Relaxed structures: amorphous Co55B29Ta16

A learned potential made each cell by melting and quenching, and DFT then relaxed it at 0 K.

A cell of the glass, with its volume free (29 B, 55 Co and 16 Ta atoms), relaxed in r2SCAN:
100
Lattice="10.0702 0 0 0 10.0702 0 0 0 10.0702" pbc="T T T"
B 6.957 7.297 0.034
Co 0.542 2.448 0.128
Co 4.007 4.876 0.106
Ta 1.679 5.857 0.407
Co 7.99 9.008 0.594
B 4.671 1.793 0.692
Co 8.631 1.35 0.907
Co 0.408 8.073 0.89
B 8.921 3.542 1.018
Co 5.234 8.338 0.962
B 4.03 6.651 1.092
B 1.533 9.824 1.136
Ta 2.809 2.97 1.44
Co 3.666 0.157 1.586
Co 2.74 8.022 1.632
B 9.806 9.873 1.55
B 7.407 2.728 1.651
Co 5.435 3.422 1.698
Co 5.85 6.015 1.713
Ta 8.795 6.271 1.72
Co 6.286 0.773 1.763
Co 0.55 4.25 1.809
Co 0.878 1.399 2.196
B 9.187 8.439 2.352
Co 3.214 5.396 2.466
Co 6.989 8.095 2.523
B 4.561 1.757 2.597
Co 7.539 4.468 2.633
Co 0.999 6.646 2.78
Co 9.177 2.755 3.1
B 5.321 4.797 3.221
Co 4.611 7.544 3.23
Ta 8.345 0.208 3.363
Ta 1.17 9.162 3.411
B 2.651 7.243 3.649
Co 1.514 3.287 3.733
Co 2.934 1.116 3.789
Ta 6.465 2.539 3.937
Co 4.015 3.465 3.95
Co 9.971 5 3.925
Ta 5.206 9.876 3.864
B 1.984 5.26 4.049
Co 6.534 6.219 3.957
Co 9.006 7.55 4.142
Co 0.47 1.257 4.746
Co 3.84 5.911 4.821
B 8.625 2.013 4.868
B 5.468 4.628 4.984
Co 6.796 8.251 4.979
Ta 8.049 4.718 5.206
Co 3.134 8.515 5.156
B 4.946 7.642 5.33
Co 7.02 0.534 5.493
Ta 1.092 6.942 5.514
B 8.423 9.071 5.497
B 3.629 0.329 5.572
B 1.911 0.088 5.771
Co 4.923 1.816 5.811
Ta 2.5 2.428 5.868
Co 1.526 4.657 5.932
Co 0.187 9.14 6.014
B 7.644 2.44 6.189
Co 9.804 3.147 6.21
Co 6.118 6.29 6.323
Co 6.21 3.699 6.525
Co 8.66 7.038 6.525
Co 5.174 9.418 6.523
Co 3.906 4.345 6.63
Co 8.939 0.906 6.678
Co 3.676 6.888 6.963
B 10.044 4.793 7.399
Co 1.028 1.241 7.494
Co 3.402 0.699 7.575
Co 6.486 1.423 7.625
B 0.061 7.91 7.626
Co 8.033 4.925 7.69
Co 1.961 8.749 7.653
Ta 7.567 8.98 7.713
B 3.9 8.723 7.856
Co 1.33 6.16 7.951
Co 5.396 5.226 8.238
B 7.173 6.618 8.187
B 6.321 3.397 8.432
B 3.26 5.451 8.379
Co 5.549 7.735 8.439
Ta 8.73 2.61 8.508
Ta 1.873 3.537 8.454
Co 4.352 2.663 8.737
Co 8.966 7.04 9.138
B 0.985 7.722 9.1
Ta 9.993 9.892 9.19
Ta 5.198 0.045 9.307
Co 3.341 7.38 9.322
B 7.592 0.568 9.393
Co 9.728 4.688 9.519
Co 2.459 1.025 9.758
B 2.114 8.933 9.84
Co 6.535 2.207 9.932
B 5.314 6.469 9.905
Ta 7.097 4.762 10.065

A cell of the glass, with its volume free (29 B, 55 Co and 16 Ta atoms), relaxed in r2SCAN:
100
Lattice="10.0727 0 0 0 10.0727 0 0 0 10.0727" pbc="T T T"
B 2.636 2.749 0.009
Co 5.172 0.117 0.143
Co 1.023 5.749 0.069
Co 6.766 5.379 0.158
B 7.699 3.513 0.289
Co 4.465 2.41 0.413
Co 8.947 9.832 0.512
Co 5.011 7.665 0.582
Co 1.174 8.552 0.596
Co 3.322 4.646 0.683
B 5.683 3.868 0.791
Co 6.765 1.835 1.149
Co 9.041 4.741 1.271
Ta 1.16 3.775 1.633
Co 2.713 6.755 1.675
Ta 7.668 7.157 1.664
Co 6.503 9.382 1.689
Co 9.084 2.229 1.789
B 4.868 1.098 1.909
Co 0.083 6.795 1.914
Co 0.701 0.568 2.014
Co 2.821 1.827 2.03
B 9.831 8.758 2.212
Ta 4.941 5.711 2.368
Co 3.977 9.451 2.481
Co 5.076 2.936 2.642
Ta 7.24 4.066 2.651
B 5.579 7.91 2.822
Co 8.388 10.033 2.839
Co 1.679 8.44 2.934
Co 3.18 4.091 3.182
B 2.275 0.342 3.262
B 8.937 5.794 3.303
Co 6.225 0.859 3.483
Co 9.641 3.97 3.62
B 7.08 8.523 3.624
Ta 1.362 6.044 3.913
Co 3.654 7.458 3.932
Co 9.011 7.781 3.949
B 1.45 3.759 3.998
Co 6.998 6.318 3.983
Co 1.368 1.876 4.399
B 6.216 2.643 4.358
Ta 3.959 1.687 4.499
Ta 8.424 1.936 4.465
Ta 0.219 9.753 4.469
B 3.721 5.615 4.595
Co 5.297 9.046 4.647
Co 5.191 4.307 4.785
Co 2.689 9.539 5.029
Co 7.643 4.21 5.149
Co 7.695 9.689 5.229
B 6.99 7.824 5.377
Co 2.713 4.104 5.547
Co 9.328 5.927 5.53
Co 5.275 6.609 5.716
Co 1.084 7.67 5.837
B 3.956 8.137 5.972
Co 6.018 1.067 6.054
B 6.376 2.96 6.098
Ta 0.211 3.597 6.088
B 1.349 5.557 6.218
B 7.318 6.252 6.207
B 4.229 9.998 6.168
Co 9.739 1.017 6.409
Co 3.02 6.45 6.704
B 0.966 9.475 6.711
Co 4.421 2.948 6.837
B 4.312 4.946 6.779
Ta 8.869 8.246 6.903
Ta 2.144 1.462 6.958
B 8.458 4.789 7.033
Co 5.908 8.811 6.964
Co 6.354 4.63 7.129
Co 8.141 2.762 7.175
Co 2.792 8.912 7.446
Co 7.895 0.343 7.767
Co 0.433 6.184 7.808
Co 4.359 0.647 7.941
B 0.951 8.189 7.992
B 0.062 2.22 8.087
Ta 2.16 4.202 8.215
Ta 5.475 6.727 8.218
Co 7.988 6.21 8.263
B 6.104 9.989 8.496
Co 0.35 0.046 8.585
B 3.645 2.383 8.646
Ta 6.136 2.323 8.675
B 7.576 4.224 8.666
B 4.534 8.862 8.834
Co 9.58 4.119 8.918
Co 4.645 4.444 8.928
Ta 2.772 7.137 9.22
Co 7.136 8.418 9.336
Co 9.502 7.827 9.407
Co 8.612 1.883 9.475
B 7.174 0.404 9.809
B 9.087 6.008 9.914
Ta 2.73 0.208 9.951
Co 0.846 1.95 9.999

A cell of the glass, with its volume free (29 B, 55 Co and 16 Ta atoms), relaxed in r2SCAN:
100
Lattice="10.0784 0 0 0 10.0784 0 0 0 10.0784" pbc="T T T"
Co 9.025 9.49 0.037
Co 1.389 9.733 0.172
Co 9.768 1.962 0.344
Co 5.868 8.233 0.323
Co 0.242 6.004 0.479
B 0.158 7.997 0.622
B 7.036 9.82 0.762
Co 1.498 3.52 0.867
B 5.986 3.967 0.991
Co 2.103 7.386 1.118
B 4.087 7.892 1.076
Co 4.081 3.172 1.157
Co 6.117 1.868 1.308
Co 8.06 3.709 1.349
Co 6.748 5.943 1.336
Co 4.041 10.015 1.324
B 8.692 5.854 1.6
B 1.793 5.43 1.693
B 0.046 9.387 1.737
Ta 4.072 5.646 1.824
B 9.868 2.867 2.088
Co 7.894 8.36 2.075
Ta 8.468 0.97 2.284
Ta 1.819 1.15 2.251
Co 0.095 4.767 2.606
Co 10.061 7.277 2.57
B 1.491 8.718 2.606
Co 5.876 9.855 2.579
Co 3.655 8.229 2.86
Co 4.464 1.921 3.001
Co 2.432 3.849 3.021
Co 6.153 4.357 3.02
Co 8.131 6.047 3.49
B 3.838 0.055 3.562
B 4.285 3.908 3.615
Ta 5.947 7.328 3.558
Co 9.838 9.486 3.717
Co 6.719 1.905 3.795
Co 0.49 2.496 3.849
Ta 2.075 6.603 3.871
B 8.544 7.974 4.026
Ta 8.401 3.559 4.23
B 9.986 5.883 4.239
Co 2.154 9.433 4.317
Co 7.341 9.595 4.357
B 0.916 0.815 4.683
Ta 2.96 2.187 4.912
Co 5.211 0.661 4.999
Co 1.042 4.358 5.045
B 6.932 5.386 4.976
Co 4.141 8.426 5.121
Co 5.598 3.661 5.198
Co 3.445 4.881 5.192
Co 8.872 1.143 5.313
Co 10.006 7.49 5.489
B 5.961 8.769 5.607
B 8.834 9.158 5.626
Co 7.53 7.428 5.735
B 1.85 7.981 5.74
Co 8.95 5.408 5.834
Co 5.317 6.257 5.767
B 3.33 6.822 5.923
Co 0.872 2.083 6.247
Co 0.691 9.636 6.268
Ta 6.99 2.35 6.816
Co 9.119 3.352 6.758
Co 1.635 6.127 6.758
B 4.632 9.784 6.759
Co 6.847 10.06 6.939
Co 4.565 1.787 6.97
Co 2.606 3.589 6.981
B 0.806 4.335 7.026
Co 3.025 8.474 7.196
Co 4.758 4.123 7.301
B 8.976 6.794 7.258
Ta 7.017 5.254 7.474
Co 8.656 8.665 7.618
Ta 2.427 0.736 7.753
Co 3.862 6.212 7.783
Ta 5.692 7.9 7.817
Ta 9.499 0.893 8.054
Co 9.725 5.285 8.274
Ta 0.846 7.953 8.413
Co 0.818 3.007 8.554
Co 8.318 3.395 8.999
B 7.279 9.357 9.002
Ta 5.199 0.547 9.115
Co 3.348 2.743 9.106
Co 5.908 2.982 9.077
Ta 2.183 5.174 9.211
Co 3.429 8.686 9.391
B 6.104 6.325 9.49
Co 7.55 1.295 9.6
Co 4.778 4.905 9.625
Ta 8.227 7.09 9.595
B 1.598 1.703 9.844
B 6.944 4.741 9.763
B 4.307 6.842 9.769
B 3.05 0.822 10.018
B 9.894 4.091 9.979

A cell of the glass, with its volume free (29 B, 55 Co and 16 Ta atoms), relaxed in r2SCAN:
100
Lattice="10.1092 0 0 0 10.1092 0 0 0 10.1092" pbc="T T T"
Co 7.303 1.862 0.022
B 5.182 7.811 0.039
B 1.01 4.35 0.107
Ta 8.819 9.96 0.189
B 1.078 9.48 0.339
Co 4.403 5.965 0.66
Co 1.793 6.147 0.715
Co 7.262 7.929 0.655
B 0.561 0.962 1.115
Co 4.491 9.415 1.126
Co 9.67 5 1.261
Ta 5.302 1.765 1.377
Co 1.237 2.782 1.402
Co 2.273 8.21 1.413
Co 2.537 0.597 1.586
Co 6.772 5.595 1.616
B 8.541 6.65 1.643
B 4.335 4.009 1.658
B 3.148 2.586 1.807
Co 7.78 3.474 1.801
B 8.845 8.351 1.941
Co 6.753 9.863 2.031
Co 5.335 7.498 2.101
Co 9.135 1.665 2.188
Co 0.386 9.454 2.269
B 5.918 3.827 2.411
Ta 2.253 4.688 2.595
B 8.512 5.36 2.874
B 3.43 9.141 2.897
Co 4.816 5.448 3.231
Co 7.522 7.46 3.228
Ta 0.184 6.906 3.283
Co 4.584 0.58 3.382
Co 6.807 2.027 3.497
Co 4.378 2.992 3.529
Co 9.923 3.91 3.546
Co 3.045 7.162 3.485
B 1.749 8.722 3.512
Ta 1.28 1.501 3.656
Ta 8.593 9.891 3.782
Co 7.082 4.497 3.96
Co 5.103 8.416 4.068
B 6.275 0.045 4.158
B 8.989 2.081 4.18
B 8.744 5.547 4.637
Co 2.933 9.633 4.833
Co 1.875 5.442 4.899
Co 0.505 9.348 4.949
B 5.459 1.417 4.988
Co 6.436 6.645 4.992
B 5.43 4.944 5.067
Co 3.579 1.797 5.403
Co 3.629 4.211 5.369
Co 7.116 8.841 5.368
Co 8.667 3.431 5.609
Co 4.173 6.653 5.621
Co 7.395 1.189 5.688
Co 5.944 3.175 5.697
Co 8.993 7.407 5.665
B 1.6 0.709 5.948
Co 9.785 1.314 5.893
Co 1.483 3.048 5.865
Ta 1.883 7.683 5.995
B 8.807 9.682 6.316
Co 7.69 5.345 6.464
Ta 4.711 9.151 6.517
Ta 0.188 5.275 6.614
Co 5.386 5.143 7.122
Co 6.492 7.453 7.125
B 7.028 9.757 7.097
Co 5.567 1.223 7.197
B 9.657 2.869 7.317
Co 2.913 0.715 7.422
Co 2.819 5.372 7.388
B 0.938 1.621 7.497
B 10.048 7.661 7.471
Co 0.538 9.589 7.54
Ta 3.93 3.075 7.678
B 8.629 6.638 7.731
Ta 7.239 3.208 7.851
Co 8.497 0.969 7.959
Co 8.314 8.569 8.174
Co 1.28 3.509 8.329
Co 4.405 7.186 8.26
Co 1.707 7.342 8.399
Co 9.207 4.962 8.841
B 4.441 5.159 8.885
B 1.272 5.456 8.891
B 5.563 1.997 9.098
Ta 6.787 6.144 9.157
Ta 3.095 9.138 9.211
Ta 6.062 9.778 9.209
B 3.009 6.142 9.308
Co 1.362 1.013 9.378
Co 3.6 1.646 9.731
Ta 9.547 2.646 9.76
Ta 9.844 7.3 9.928
Co 5.646 3.879 10.009
B 7.737 4.133 10.037
Co 3.044 4.04 10.095
